Relaxed structures: Al0.0625Ga0.9375Sb/Al0.25Ga0.75Sb on InAs(001)

Each layer is strained to the substrate's lattice, and an alloy is one quasirandom cell.

A superlattice of the two layers (Al9Ga39Sb48), relaxed in r2SCAN:
96
Lattice="8.6069 0 0 0 8.6069 0 0 0 36.9046" pbc="T T T"
Ga 4.308 0 0.771
Al 8.602 0 0.77
Ga 4.308 4.303 0.773
Ga 8.603 4.303 0.767
Sb 2.16 0 2.31
Sb 6.448 0 2.318
Sb 2.152 4.304 2.302
Sb 6.456 4.304 2.31
Ga 2.155 2.154 3.843
Ga 6.452 2.154 3.846
Ga 2.155 6.453 3.843
Ga 6.452 6.453 3.846
Sb 0.001 2.152 5.375
Sb 4.303 2.154 5.38
Sb 0.001 6.455 5.375
Sb 4.304 6.453 5.38
Ga 0.001 0 6.911
Ga 4.303 0 6.912
Ga 0.001 4.304 6.91
Ga 4.303 4.304 6.911
Sb 2.152 0 8.445
Sb 6.456 0 8.444
Sb 2.154 4.304 8.442
Sb 6.454 4.304 8.441
Ga 2.154 2.155 9.975
Ga 6.454 2.155 9.975
Ga 2.154 6.452 9.975
Ga 6.454 6.452 9.975
Sb 0.001 2.158 11.505
Sb 4.304 2.151 11.511
Sb 0.001 6.449 11.505
Sb 4.304 6.456 11.511
Al 0.001 0 13.05
Ga 4.304 0 13.048
Ga 0.001 4.304 13.043
Ga 4.304 4.304 13.042
Sb 2.161 0 14.594
Sb 6.447 0 14.591
Sb 2.155 4.303 14.579
Sb 6.453 4.303 14.576
Ga 2.158 2.158 16.122
Ga 6.449 2.158 16.118
Ga 2.158 6.449 16.122
Ga 6.449 6.449 16.117
Sb 8.604 2.16 17.647
Sb 8.604 6.447 17.647
Sb 4.307 2.155 17.661
Sb 4.307 6.451 17.662
Ga 4.31 0 19.194
Al 8.603 0 19.191
Ga 4.309 4.303 19.197
Ga 8.601 4.303 19.19
Sb 2.159 0 20.729
Sb 6.448 0.001 20.746
Sb 2.151 4.303 20.723
Sb 6.456 4.302 20.739
Al 2.154 2.153 22.276
Ga 6.452 2.154 22.283
Al 2.154 6.454 22.275
Ga 6.452 6.453 22.279
Sb 4.31 2.154 23.827
Sb 8.6 2.151 23.823
Sb 4.312 6.453 23.822
Sb 8.597 6.455 23.818
Ga 4.311 4.306 25.358
Ga 8.599 4.306 25.358
Ga 4.311 8.604 25.359
Ga 8.599 8.604 25.358
Sb 6.455 0 26.9
Sb 2.154 4.31 26.882
Sb 6.453 4.303 26.897
Sb 2.152 8.599 26.885
Al 2.152 2.154 28.428
Ga 6.452 2.154 28.43
Ga 2.154 6.452 28.425
Ga 6.453 6.452 28.428
Sb 4.312 2.151 29.974
Sb 8.596 2.158 29.968
Sb 8.605 6.449 29.959
Sb 4.306 6.455 29.966
Ga 4.311 4.306 31.502
Ga 8.6 4.306 31.503
Ga 4.312 8.604 31.507
Al 8.6 8.605 31.508
Sb 2.16 0 33.041
Sb 2.154 4.304 33.028
Sb 6.453 4.306 33.049
Sb 6.447 8.604 33.063
Al 2.156 2.157 34.584
Ga 6.448 2.157 34.591
Ga 6.448 6.449 34.595
Al 2.156 6.45 34.585
Sb 4.309 2.155 36.14
Sb 8.6 2.159 36.127
Sb 8.6 6.448 36.129
Sb 4.308 6.452 36.141
